Relaxed structures from a DFT study of interstitial C at the metastable form of the coincidence interface of Al3Sc(111) with N-terminated wurtzite AlN(000-1)

They can include metastable forms and reference structures, such as a clean host or a free molecule. Learned potentials proposed many of the starting structures, and made any amorphous part.

A slab (Al133N52Sc27, net moment 6.4 μB), relaxed in r2SCAN with the first 42 atoms held:
212
Lattice="11.5584 0 0 -5.7792 10.0099 0 0 0 37.69" pbc="T T F"
N 8.051 0.807 13.53
N -0.331 1.564 13.531
Al 9.42 2.101 13.467
N 8.975 3.933 13.534
N 4.977 0.054 13.588
N 2.796 2.352 13.649
N 5.889 3.166 13.575
N 0.543 4.616 13.584
N 3.635 5.432 13.571
N -1.694 6.969 13.589
N 1.389 7.705 13.645
N 4.478 8.525 13.577
N -3.926 9.286 13.589
N 6.724 6.248 13.651
Al 3.196 0.533 14.184
Al 6.301 1.373 14.181
Al 0.986 2.839 14.209
Al 4.128 3.683 14.192
Al 7.207 4.435 14.203
Al -1.216 5.163 14.187
Al 1.875 5.885 14.189
Al 4.902 6.737 14.185
Al -3.457 7.501 14.184
Al -0.384 8.271 14.18
Al 2.717 9.033 14.196
Al 5.828 9.775 14.185
Al -2.169 7.077 16.733
Al -3.611 9.604 16.727
Al -0.705 9.588 16.729
Al 6.504 2.029 16.802
Al 0.692 2.117 16.83
Sc 3.564 2.085 16.826
Al 5.026 4.549 16.766
Al 7.94 4.536 16.832
Al -0.761 4.61 16.803
Al 2.16 4.64 16.764
Sc 6.538 7.043 16.824
Sc 0.753 7.132 16.829
Al 3.672 7.075 16.76
Al 2.222 9.6 16.828
Al 5.111 9.616 16.797
Sc 9.395 2.08 16.916
N 3.187 0.567 6.54
N 4.078 3.647 6.524
N 7.191 4.415 6.532
N 1.846 5.953 6.542
N 4.963 6.733 6.543
N -3.478 7.501 6.535
N -0.366 8.267 6.5
N 2.736 9.036 6.549
N 6.304 1.339 6.56
N 0.964 2.861 6.591
N -1.264 5.182 6.559
N 5.843 9.814 6.618
N 9.42 2.103 6.81
Al 2.737 2.416 6.84
Al 5.843 3.192 6.833
Al 1.388 7.806 6.827
Al 8.109 0.782 6.871
Al -0.334 1.584 6.858
Al 8.911 3.896 6.865
Al 0.527 4.607 6.872
Al 3.643 5.389 6.865
Al 6.76 6.158 6.852
Al -1.653 7.027 6.854
Al 4.497 8.581 6.854
Al -3.985 9.312 6.872
Al -0.798 10.004 6.856
N 4.961 0.066 8.8
Al 9.412 2.108 8.827
N 2.772 2.322 8.807
N 5.867 3.116 8.807
N 0.526 4.702 8.808
N 3.627 5.453 8.809
N 6.727 6.253 8.793
N -1.724 6.967 8.799
N 1.399 7.71 8.8
N 4.509 8.478 8.819
N -3.871 9.27 8.809
N 8.033 0.803 8.884
N 8.984 3.95 8.881
N -0.357 1.583 8.967
Al 0.994 2.872 9.185
Al 4.086 3.626 9.204
Al 7.179 4.433 9.193
Al -0.368 8.258 9.198
Al 2.728 8.997 9.204
Al 5.861 9.769 9.168
Al 3.2 0.561 9.294
Al 6.277 1.345 9.287
Al -1.238 5.202 9.289
Al 1.855 5.96 9.291
Al 4.958 6.726 9.293
Al -3.478 7.487 9.291
N 5.869 9.748 11.149
N 3.188 0.555 11.217
N 6.265 1.343 11.197
N 1.021 2.885 11.162
N 4.085 3.644 11.17
N 7.169 4.453 11.16
N -1.222 5.205 11.197
N 1.858 5.944 11.21
N 4.965 6.714 11.211
N -3.475 7.482 11.214
N -0.369 8.265 11.173
N 2.723 8.994 11.169
Al -0.318 1.567 11.456
N 9.404 2.106 11.457
Al 8.038 0.78 11.551
Al 5.862 3.153 11.642
Al 8.955 3.955 11.554
Al 4.507 8.519 11.639
Al 4.965 0.045 11.66
Al 2.771 2.364 11.658
Al 0.542 4.644 11.663
Al 3.636 5.427 11.651
Al 6.733 6.223 11.68
Al -1.689 6.983 11.662
Al 1.397 7.729 11.659
Al -3.933 9.282 11.657
Sc 0.757 0.441 19.227
Al 3.627 0.398 19.17
Sc 6.516 0.378 19.221
Al 9.42 0.395 19.204
Al -0.712 2.944 19.206
Al 2.159 2.945 19.174
Al 5.07 2.906 19.155
Al 7.926 2.908 19.206
Sc -2.197 5.431 19.223
Al 0.717 5.419 19.154
Sc 3.619 5.42 19.227
Al 6.493 5.392 19.174
Al -3.596 7.937 19.171
Al -0.731 7.923 19.171
Al 2.206 7.921 19.174
Al 5.073 7.933 19.153
Al -0.703 1.249 21.568
Al 5.065 1.242 21.562
Al 7.952 1.24 21.564
Al 2.18 1.252 21.567
Sc 6.502 3.746 21.553
Al -2.164 3.76 21.566
Sc 0.732 3.761 21.551
Al 3.619 3.755 21.567
Al 5.066 6.248 21.564
Al -3.609 6.255 21.561
Al -0.718 6.258 21.555
Al 2.183 6.253 21.56
Sc 3.632 8.749 21.55
Al -5.038 8.761 21.562
Sc -2.158 8.756 21.551
Al 0.733 8.753 21.559
Al 0.735 2.079 23.924
Sc 3.625 2.081 23.949
Al 6.51 2.08 23.919
Sc 9.402 2.084 23.93
Al -0.712 4.588 23.922
Al 2.178 4.588 23.921
Al 5.073 4.582 23.924
Al 7.956 4.582 23.921
Al -2.157 7.093 23.927
Sc 0.728 7.089 23.93
Al 3.629 7.08 23.913
Sc 6.519 7.085 23.936
Al -3.592 9.588 23.933
Al -0.719 9.586 23.926
Al 2.172 9.591 23.915
Al 5.076 9.589 23.922
Sc 0.735 0.41 26.295
Al 3.63 0.403 26.336
Sc 6.508 0.414 26.254
Al 9.397 0.431 26.285
Al -0.714 2.92 26.288
Al 2.177 2.916 26.302
Al 5.083 2.911 26.309
Al 7.958 2.918 26.3
Sc -2.149 5.424 26.26
Al 0.731 5.429 26.302
Sc 3.641 5.419 26.276
Al 6.526 5.418 26.312
Al -3.581 7.93 26.322
Al -0.718 7.923 26.332
Al 2.158 7.915 26.274
Al 5.081 7.921 26.281
Al 8.019 1.272 28.635
Al 9.37 3.743 28.605
Sc 0.714 3.761 28.647
Al 2.245 6.203 28.601
Sc 3.606 8.738 28.569
Al -0.701 1.234 28.67
Al 2.146 1.239 28.692
Al 5.15 1.196 28.748
Sc 6.488 3.737 28.689
Al 3.633 3.764 28.666
Al -3.574 6.245 28.68
Al 5.08 6.246 28.691
Al -0.73 6.269 28.714
Al 0.735 8.715 28.651
Al -5.047 8.773 28.716
Sc -2.179 8.779 28.807
Al 0.965 7.033 30.805
Al 9.547 2.246 30.913
Al 0.753 2.091 31.035
Sc 3.624 2.087 30.968
Al 2.276 4.604 31.002
Al 8.29 4.691 30.998
Al 3.686 7.122 31.034
Sc 6.64 7.062 31.045
Al 5.016 9.645 31.042
Sc 2.032 9.78 31.049
Al 4.962 4.712 31.09
Al -3.846 9.747 31.152

A slab (Al133CN52Sc27, net moment 6.4 μB), relaxed in r2SCAN with the first 42 atoms held:
213
Lattice="11.5584 0 0 -5.7792 10.0099 0 0 0 37.69" pbc="T T F"
N 8.051 0.807 13.53
N -0.331 1.564 13.531
Al 9.42 2.101 13.467
N 8.975 3.933 13.534
N 4.977 0.054 13.588
N 2.796 2.352 13.649
N 5.889 3.166 13.575
N 0.543 4.616 13.584
N 3.635 5.432 13.571
N -1.694 6.969 13.589
N 1.389 7.705 13.645
N 4.478 8.525 13.577
N -3.926 9.286 13.589
N 6.724 6.248 13.651
Al 3.196 0.533 14.184
Al 6.301 1.373 14.181
Al 0.986 2.839 14.209
Al 4.128 3.683 14.192
Al 7.207 4.435 14.203
Al -1.216 5.163 14.187
Al 1.875 5.885 14.189
Al 4.902 6.737 14.185
Al -3.457 7.501 14.184
Al -0.384 8.271 14.18
Al 2.717 9.033 14.196
Al 5.828 9.775 14.185
Al -2.169 7.077 16.733
Al -3.611 9.604 16.727
Al -0.705 9.588 16.729
Al 6.504 2.029 16.802
Al 0.692 2.117 16.83
Sc 3.564 2.085 16.826
Al 5.026 4.549 16.766
Al 7.94 4.536 16.832
Al -0.761 4.61 16.803
Al 2.16 4.64 16.764
Sc 6.538 7.043 16.824
Sc 0.753 7.132 16.829
Al 3.672 7.075 16.76
Al 2.222 9.6 16.828
Al 5.111 9.616 16.797
Sc 9.395 2.08 16.916
N 3.197 0.56 6.542
N 4.081 3.641 6.535
N 1.849 5.937 6.541
N 4.965 6.725 6.503
N -3.476 7.491 6.543
N -0.371 8.258 6.521
N 6.308 1.322 6.555
N 0.955 2.856 6.59
N 7.194 4.409 6.555
N -1.257 5.18 6.567
N 2.743 9.027 6.56
N 5.852 9.805 6.615
Al 5.026 0.025 6.836
N 9.418 2.099 6.815
Al -1.644 6.962 6.843
Al 4.573 8.498 6.846
Al 8.044 0.843 6.874
Al -0.339 1.572 6.861
Al 2.69 2.372 6.864
Al 5.875 3.064 6.858
Al 9.017 3.919 6.876
Al 0.476 4.614 6.85
Al 3.677 5.483 6.854
Al 6.686 6.226 6.852
Al 1.35 7.754 6.86
Al -3.971 9.305 6.878
N 4.938 0.047 8.811
Al 9.409 2.093 8.834
N 2.799 2.338 8.799
N 5.852 3.176 8.799
N 0.547 4.693 8.817
N 3.614 5.412 8.801
N 6.763 6.225 8.794
N -1.725 6.995 8.815
N 1.422 7.725 8.798
N 4.48 8.504 8.817
N -3.885 9.273 8.816
N 8.06 0.766 8.89
N 8.933 3.926 8.89
N -0.35 1.591 8.968
Al 6.275 1.336 9.184
Al 0.999 2.884 9.188
Al -1.245 5.202 9.195
Al 4.957 6.719 9.204
Al -0.377 8.264 9.206
Al 5.85 9.776 9.174
Al 3.201 0.551 9.296
Al 4.082 3.639 9.288
Al 7.175 4.444 9.291
Al 1.856 5.946 9.292
Al -3.467 7.489 9.296
Al 2.736 8.998 9.296
N 6.266 1.353 11.15
N 3.184 0.56 11.219
N 1.028 2.88 11.164
N 4.085 3.642 11.204
N 7.165 4.452 11.203
N -1.225 5.2 11.16
N 1.861 5.949 11.211
N 4.964 6.714 11.17
N -3.479 7.484 11.219
N -0.361 8.263 11.181
N 2.719 8.991 11.21
N 5.866 9.747 11.152
Al 8.03 0.79 11.545
Al -0.316 1.567 11.459
N 9.406 2.106 11.456
Al 4.972 0.05 11.641
Al 8.966 3.957 11.552
Al 0.534 4.646 11.644
Al -1.687 6.975 11.643
Al 4.513 8.511 11.64
Al 2.766 2.359 11.681
Al 5.865 3.14 11.658
Al 3.639 5.439 11.653
Al 6.725 6.234 11.682
Al 1.392 7.724 11.68
Al -3.934 9.283 11.658
Sc 0.756 0.44 19.224
Al 3.627 0.399 19.17
Sc 6.516 0.378 19.221
Al 9.42 0.396 19.203
Al -0.712 2.944 19.207
Al 2.158 2.945 19.173
Al 5.07 2.907 19.154
Al 7.926 2.908 19.204
Sc -2.196 5.431 19.225
Al 0.717 5.419 19.156
Sc 3.62 5.421 19.226
Al 6.493 5.392 19.174
Al -3.597 7.936 19.173
Al -0.732 7.923 19.171
Al 2.206 7.92 19.174
Al 5.072 7.933 19.152
Sc 3.629 8.749 21.549
Al -0.703 1.248 21.565
Al 5.066 1.241 21.556
Al 7.953 1.24 21.564
Al 2.178 1.251 21.56
Sc 6.503 3.747 21.553
Al -2.163 3.759 21.567
Sc 0.731 3.762 21.553
Al 3.618 3.754 21.56
Al 5.066 6.25 21.563
Al -3.607 6.255 21.567
Al -0.72 6.257 21.562
Al 2.182 6.254 21.563
Al 0.733 8.748 21.559
Al -5.041 8.756 21.558
Sc -2.157 8.755 21.553
Al 0.73 2.085 23.921
Sc 3.619 2.076 23.928
Al 6.511 2.083 23.915
Sc 9.405 2.082 23.93
Al -0.72 4.591 23.932
Al 2.176 4.589 23.92
Al 5.07 4.582 23.92
Al 7.957 4.586 23.928
Al -2.158 7.09 23.94
Sc 0.732 7.091 23.943
Al 3.626 7.088 23.917
Sc 6.515 7.086 23.942
Al -3.6 9.581 23.917
Al -0.716 9.582 23.923
Al 2.174 9.589 23.916
Al 5.073 9.585 23.913
Sc 6.514 0.409 26.246
Sc 0.736 0.404 26.261
Al 3.617 0.383 26.302
Al 9.414 0.407 26.284
Al -0.738 2.906 26.313
Al 2.165 2.916 26.29
Al 5.06 2.91 26.268
Al 7.959 2.924 26.288
Sc -2.148 5.417 26.302
Al 0.725 5.437 26.314
Sc 3.629 5.432 26.264
Al 6.52 5.411 26.312
Al -3.587 7.915 26.333
Al 2.176 7.925 26.31
Al 5.078 7.923 26.312
Al -0.706 7.911 26.361
Al 8.092 1.337 28.515
Al -0.66 1.219 28.632
Al 5.003 1.225 28.558
Sc 0.673 3.768 28.648
Al 3.564 3.784 28.597
Al 2.22 6.229 28.611
Al 2.131 1.242 28.687
Sc 6.411 3.672 28.689
Al 5.083 6.237 28.685
Al 7.971 6.211 28.689
Al -5.037 8.787 28.707
Al 0.723 8.778 28.713
Sc 3.603 8.766 28.686
Al 9.325 3.791 28.757
Al -0.718 6.291 28.783
Sc -2.178 8.771 28.805
Al 1.032 7.149 30.834
Sc 6.77 1.005 30.887
Al 9.6 2.056 30.905
Sc 3.783 2.171 30.919
Al 0.792 2.073 31.047
Al 2.238 4.61 30.968
Sc 6.675 7.046 31.026
C 5.866 2.916 31.104
Al 4.968 4.708 31.111
Al 3.761 7.074 31.084
Al 5.174 9.617 31.057
Al -3.725 9.744 31.15
Al 7.6 3.944 31.363

A slab (Al133N52Sc27, net moment 7.2 μB), relaxed in r2SCAN with the first 42 atoms held:
212
Lattice="11.5584 0 0 -5.7792 10.0099 0 0 0 37.69" pbc="T T F"
N 8.051 0.807 13.53
N -0.331 1.564 13.531
Al 9.42 2.101 13.467
N 8.975 3.933 13.534
N 4.977 0.054 13.588
N 2.796 2.352 13.649
N 5.889 3.166 13.575
N 0.543 4.616 13.584
N 3.635 5.432 13.571
N -1.694 6.969 13.589
N 1.389 7.705 13.645
N 4.478 8.525 13.577
N -3.926 9.286 13.589
N 6.724 6.248 13.651
Al 3.196 0.533 14.184
Al 6.301 1.373 14.181
Al 0.986 2.839 14.209
Al 4.128 3.683 14.192
Al 7.207 4.435 14.203
Al -1.216 5.163 14.187
Al 1.875 5.885 14.189
Al 4.902 6.737 14.185
Al -3.457 7.501 14.184
Al -0.384 8.271 14.18
Al 2.717 9.033 14.196
Al 5.828 9.775 14.185
Al -2.169 7.077 16.733
Al -3.611 9.604 16.727
Al -0.705 9.588 16.729
Al 6.504 2.029 16.802
Al 0.692 2.117 16.83
Sc 3.564 2.085 16.826
Al 5.026 4.549 16.766
Al 7.94 4.536 16.832
Al -0.761 4.61 16.803
Al 2.16 4.64 16.764
Sc 6.538 7.043 16.824
Sc 0.753 7.132 16.829
Al 3.672 7.075 16.76
Al 2.222 9.6 16.828
Al 5.111 9.616 16.797
Sc 9.395 2.08 16.916
N 3.197 0.56 6.543
N 4.081 3.641 6.536
N 1.849 5.937 6.542
N 4.965 6.726 6.502
N -3.476 7.491 6.544
N -0.372 8.258 6.521
N 6.308 1.321 6.555
N 0.954 2.855 6.594
N 7.194 4.409 6.556
N -1.257 5.18 6.567
N 2.743 9.027 6.561
N 5.851 9.805 6.62
Al 5.027 0.025 6.837
N 9.418 2.099 6.817
Al -1.645 6.962 6.844
Al 4.573 8.498 6.847
Al 8.044 0.843 6.875
Al -0.34 1.572 6.862
Al 2.69 2.372 6.865
Al 5.874 3.063 6.859
Al 9.017 3.919 6.877
Al 0.475 4.614 6.851
Al 3.677 5.483 6.855
Al 6.685 6.227 6.853
Al 1.35 7.754 6.86
Al -3.972 9.305 6.88
N 4.938 0.047 8.812
Al 9.409 2.093 8.836
N 2.8 2.338 8.8
N 5.852 3.176 8.799
N 0.547 4.694 8.818
N 3.613 5.411 8.801
N 6.763 6.225 8.795
N -1.725 6.995 8.816
N 1.422 7.725 8.799
N 4.479 8.503 8.818
N -3.885 9.273 8.817
N 8.06 0.766 8.89
N 8.932 3.927 8.89
N -0.351 1.591 8.97
Al 6.275 1.336 9.184
Al 0.999 2.885 9.186
Al -1.245 5.202 9.196
Al 4.957 6.719 9.205
Al -0.378 8.264 9.207
Al 5.85 9.776 9.172
Al 3.201 0.551 9.297
Al 4.082 3.639 9.289
Al 7.175 4.444 9.291
Al 1.856 5.946 9.293
Al -3.467 7.489 9.297
Al 2.735 8.998 9.297
N 3.184 0.56 11.219
N 6.266 1.353 11.15
N 1.027 2.88 11.163
N 4.085 3.642 11.205
N 7.165 4.452 11.204
N -1.225 5.2 11.16
N 1.861 5.949 11.211
N 4.963 6.714 11.171
N -3.479 7.484 11.22
N -0.361 8.263 11.181
N 2.719 8.991 11.211
N 5.865 9.747 11.152
Al 8.03 0.789 11.545
Al -0.317 1.567 11.456
N 9.405 2.106 11.456
Al 4.971 0.05 11.641
Al 8.966 3.957 11.552
Al 0.534 4.645 11.644
Al -1.687 6.975 11.644
Al 4.513 8.511 11.639
Al 2.766 2.359 11.68
Al 5.865 3.14 11.658
Al 3.638 5.439 11.653
Al 6.725 6.234 11.682
Al 1.392 7.724 11.68
Al -3.935 9.283 11.657
Sc 0.757 0.44 19.226
Al 3.627 0.398 19.17
Sc 6.516 0.378 19.222
Al 9.421 0.395 19.204
Al -0.712 2.944 19.206
Al 2.159 2.944 19.174
Al 5.071 2.906 19.155
Al 7.928 2.907 19.205
Sc -2.196 5.431 19.223
Al 0.717 5.419 19.154
Sc 3.62 5.42 19.227
Al 6.493 5.392 19.174
Al -3.596 7.937 19.172
Al -0.731 7.923 19.171
Al 2.206 7.92 19.173
Al 5.073 7.933 19.153
Al -0.701 1.248 21.567
Al 5.065 1.242 21.559
Al 7.953 1.24 21.564
Al 2.179 1.251 21.564
Sc 6.503 3.744 21.553
Al -2.163 3.761 21.567
Sc 0.732 3.761 21.552
Al 3.619 3.755 21.564
Al 5.067 6.248 21.566
Al -3.608 6.255 21.565
Al -0.719 6.256 21.556
Al 2.184 6.252 21.56
Sc 3.63 8.749 21.551
Al -5.038 8.758 21.563
Sc -2.156 8.756 21.553
Al 0.733 8.751 21.558
Al 0.736 2.081 23.923
Sc 3.624 2.079 23.941
Al 6.511 2.082 23.919
Sc 9.405 2.083 23.929
Al -0.714 4.588 23.926
Al 2.179 4.586 23.92
Al 5.074 4.583 23.922
Al 7.957 4.586 23.92
Al -2.16 7.09 23.928
Sc 0.731 7.086 23.927
Al 3.629 7.081 23.914
Sc 6.517 7.087 23.946
Al -3.592 9.584 23.93
Al -0.72 9.583 23.927
Al 2.173 9.588 23.916
Al 5.076 9.587 23.92
Sc 0.738 0.411 26.281
Al 3.626 0.399 26.329
Sc 6.513 0.413 26.255
Al 9.406 0.419 26.285
Al -0.721 2.914 26.298
Al 2.178 2.915 26.298
Al 5.073 2.909 26.298
Al 7.96 2.925 26.286
Sc -2.147 5.418 26.28
Al 0.732 5.438 26.309
Sc 3.638 5.419 26.275
Al 6.527 5.419 26.315
Al -3.581 7.926 26.332
Al -0.727 7.917 26.317
Al 2.171 7.914 26.274
Al 5.07 7.928 26.308
Al 8.047 1.323 28.546
Sc 0.717 3.762 28.639
Al 2.23 6.213 28.614
Al 0.7 8.657 28.555
Sc 3.561 8.767 28.639
Al -0.693 1.24 28.662
Al 2.133 1.241 28.691
Al 5.059 1.237 28.677
Sc 6.472 3.717 28.663
Al 3.617 3.774 28.669
Al 9.368 3.76 28.656
Al -3.567 6.232 28.709
Al 5.069 6.251 28.68
Al -5.057 8.784 28.706
Al -0.721 6.262 28.752
Sc -2.173 8.78 28.822
Sc 6.816 0.287 30.819
Al 1.001 7.211 30.807
Al 9.386 2.115 30.879
Al 0.689 2.07 31.025
Sc 3.635 2.075 30.976
Al 2.254 4.649 31
Al 3.722 7.065 31.029
Sc 6.623 7.08 31.037
Al 5.053 9.632 31.022
Al 8.099 4.587 31.056
Al 4.987 4.68 31.09
Al -3.832 9.755 31.169

A slab (Al133CN52Sc27, net moment 6.4 μB), relaxed in r2SCAN with the first 42 atoms held:
213
Lattice="11.5584 0 0 -5.7792 10.0099 0 0 0 37.69" pbc="T T F"
N 8.051 0.807 13.53
N -0.331 1.564 13.531
Al 9.42 2.101 13.467
N 8.975 3.933 13.534
N 4.977 0.054 13.588
N 2.796 2.352 13.649
N 5.889 3.166 13.575
N 0.543 4.616 13.584
N 3.635 5.432 13.571
N -1.694 6.969 13.589
N 1.389 7.705 13.645
N 4.478 8.525 13.577
N -3.926 9.286 13.589
N 6.724 6.248 13.651
Al 3.196 0.533 14.184
Al 6.301 1.373 14.181
Al 0.986 2.839 14.209
Al 4.128 3.683 14.192
Al 7.207 4.435 14.203
Al -1.216 5.163 14.187
Al 1.875 5.885 14.189
Al 4.902 6.737 14.185
Al -3.457 7.501 14.184
Al -0.384 8.271 14.18
Al 2.717 9.033 14.196
Al 5.828 9.775 14.185
Al -2.169 7.077 16.733
Al -3.611 9.604 16.727
Al -0.705 9.588 16.729
Al 6.504 2.029 16.802
Al 0.692 2.117 16.83
Sc 3.564 2.085 16.826
Al 5.026 4.549 16.766
Al 7.94 4.536 16.832
Al -0.761 4.61 16.803
Al 2.16 4.64 16.764
Sc 6.538 7.043 16.824
Sc 0.753 7.132 16.829
Al 3.672 7.075 16.76
Al 2.222 9.6 16.828
Al 5.111 9.616 16.797
Sc 9.395 2.08 16.916
N 3.197 0.56 6.543
N 4.081 3.641 6.536
N 1.849 5.937 6.542
N 4.965 6.726 6.503
N -3.476 7.491 6.544
N -0.372 8.258 6.521
N 6.308 1.322 6.555
N 0.954 2.856 6.592
N 7.194 4.409 6.556
N -1.257 5.18 6.568
N 2.743 9.027 6.561
N 5.852 9.805 6.618
Al 5.026 0.025 6.837
N 9.418 2.099 6.816
Al -1.645 6.962 6.844
Al 4.573 8.498 6.846
Al 8.044 0.843 6.875
Al -0.34 1.572 6.862
Al 2.69 2.372 6.865
Al 5.874 3.063 6.859
Al 9.017 3.919 6.877
Al 0.475 4.614 6.851
Al 3.677 5.483 6.854
Al 6.685 6.227 6.853
Al 1.35 7.754 6.86
Al -3.972 9.305 6.879
N 4.938 0.047 8.812
Al 9.409 2.093 8.835
N 2.799 2.338 8.799
N 5.852 3.176 8.799
N 0.547 4.694 8.817
N 3.613 5.412 8.801
N 6.763 6.225 8.795
N -1.725 6.995 8.816
N 1.422 7.725 8.798
N 4.48 8.504 8.818
N -3.885 9.273 8.816
N 8.06 0.767 8.89
N 8.932 3.927 8.89
N -0.351 1.591 8.968
Al 6.275 1.336 9.184
Al 0.999 2.884 9.187
Al -1.245 5.202 9.196
Al 4.957 6.719 9.204
Al -0.378 8.264 9.207
Al 5.85 9.776 9.173
Al 3.201 0.551 9.297
Al 4.082 3.639 9.289
Al 7.175 4.444 9.291
Al 1.856 5.946 9.293
Al -3.467 7.489 9.296
Al 2.735 8.998 9.297
N 6.266 1.353 11.15
N 3.184 0.56 11.219
N 1.027 2.88 11.163
N 4.085 3.642 11.205
N 7.165 4.452 11.204
N -1.225 5.2 11.16
N 1.861 5.949 11.211
N 4.964 6.714 11.171
N -3.479 7.484 11.22
N -0.361 8.263 11.181
N 2.719 8.991 11.211
N 5.865 9.748 11.152
Al 8.03 0.79 11.545
Al -0.317 1.567 11.459
N 9.405 2.106 11.456
Al 4.971 0.05 11.641
Al 8.966 3.957 11.552
Al 0.534 4.646 11.644
Al -1.687 6.975 11.644
Al 4.513 8.511 11.639
Al 2.766 2.359 11.68
Al 5.865 3.14 11.658
Al 3.638 5.439 11.653
Al 6.725 6.234 11.682
Al 1.392 7.724 11.68
Al -3.934 9.283 11.658
Sc 0.756 0.44 19.228
Al 3.626 0.398 19.168
Sc 6.516 0.378 19.218
Al 9.421 0.396 19.204
Al -0.713 2.943 19.209
Al 2.157 2.945 19.174
Al 5.069 2.906 19.155
Al 7.926 2.908 19.206
Sc -2.197 5.43 19.225
Al 0.716 5.418 19.154
Sc 3.619 5.42 19.226
Al 6.493 5.392 19.175
Al -3.596 7.937 19.169
Al -0.732 7.922 19.169
Al 2.206 7.92 19.172
Al 5.073 7.933 19.152
Sc 3.633 8.747 21.547
Sc -2.162 8.753 21.544
Al -0.703 1.248 21.574
Al 5.064 1.242 21.552
Al 7.956 1.242 21.562
Al 2.176 1.251 21.566
Sc 6.502 3.748 21.555
Al -2.164 3.758 21.573
Sc 0.731 3.76 21.557
Al 3.617 3.756 21.563
Al 5.067 6.248 21.566
Al -3.607 6.253 21.568
Al -0.719 6.256 21.556
Al 2.183 6.252 21.56
Al 0.733 8.749 21.55
Al -5.041 8.758 21.565
Al 0.732 2.081 23.933
Sc 3.624 2.087 23.936
Al 6.508 2.089 23.906
Al -0.716 4.588 23.932
Al 2.177 4.589 23.927
Al 5.071 4.586 23.923
Al 7.955 4.584 23.935
Al -2.161 7.087 23.927
Sc 0.732 7.087 23.928
Al 3.632 7.082 23.915
Sc 6.513 7.079 23.95
Al -3.607 9.589 23.921
Al -0.724 9.581 23.89
Al 2.182 9.586 23.892
Al 5.073 9.591 23.93
Sc 9.396 2.084 23.951
Sc 6.505 0.39 26.173
Sc 0.738 0.423 26.31
Al 3.612 0.38 26.265
Al 9.396 0.423 26.293
Al -0.713 2.923 26.314
Al 2.186 2.925 26.316
Al 5.081 2.916 26.3
Al 7.949 2.908 26.343
Sc -2.142 5.423 26.284
Al 0.741 5.441 26.318
Sc 3.643 5.43 26.274
Al 6.528 5.403 26.35
Al -3.594 7.921 26.321
Al -0.715 7.91 26.304
Al 2.181 7.919 26.277
Al 5.084 7.93 26.312
Al 5.124 1.146 28.491
Al 7.905 1.275 28.638
Al 2.261 6.225 28.625
Al 0.759 8.747 28.579
Sc 3.611 8.792 28.63
Al -0.705 1.27 28.699
Al 2.238 1.275 28.729
Al 9.361 3.724 28.651
Sc 0.707 3.779 28.68
Al 3.617 3.791 28.655
Al -3.565 6.239 28.702
Al -0.707 6.281 28.739
Al 5.086 6.283 28.714
Al -5.027 8.825 28.729
Sc -2.179 8.75 28.734
Sc 6.444 3.694 28.798
C 6.346 1.664 30.07
Al 0.988 7.191 30.78
Sc 4.287 2.027 30.882
Al 9.875 2.418 31.016
Al 2.374 4.592 30.997
Al 8.321 4.71 31.029
Sc 6.681 7.145 31.048
Al 3.706 7.171 31.048
Sc 7.567 0.144 31.064
Al 1.044 2.172 31.085
Al 5.136 9.759 31.06
Al 5.018 4.847 31.18
Al -3.659 9.794 31.154
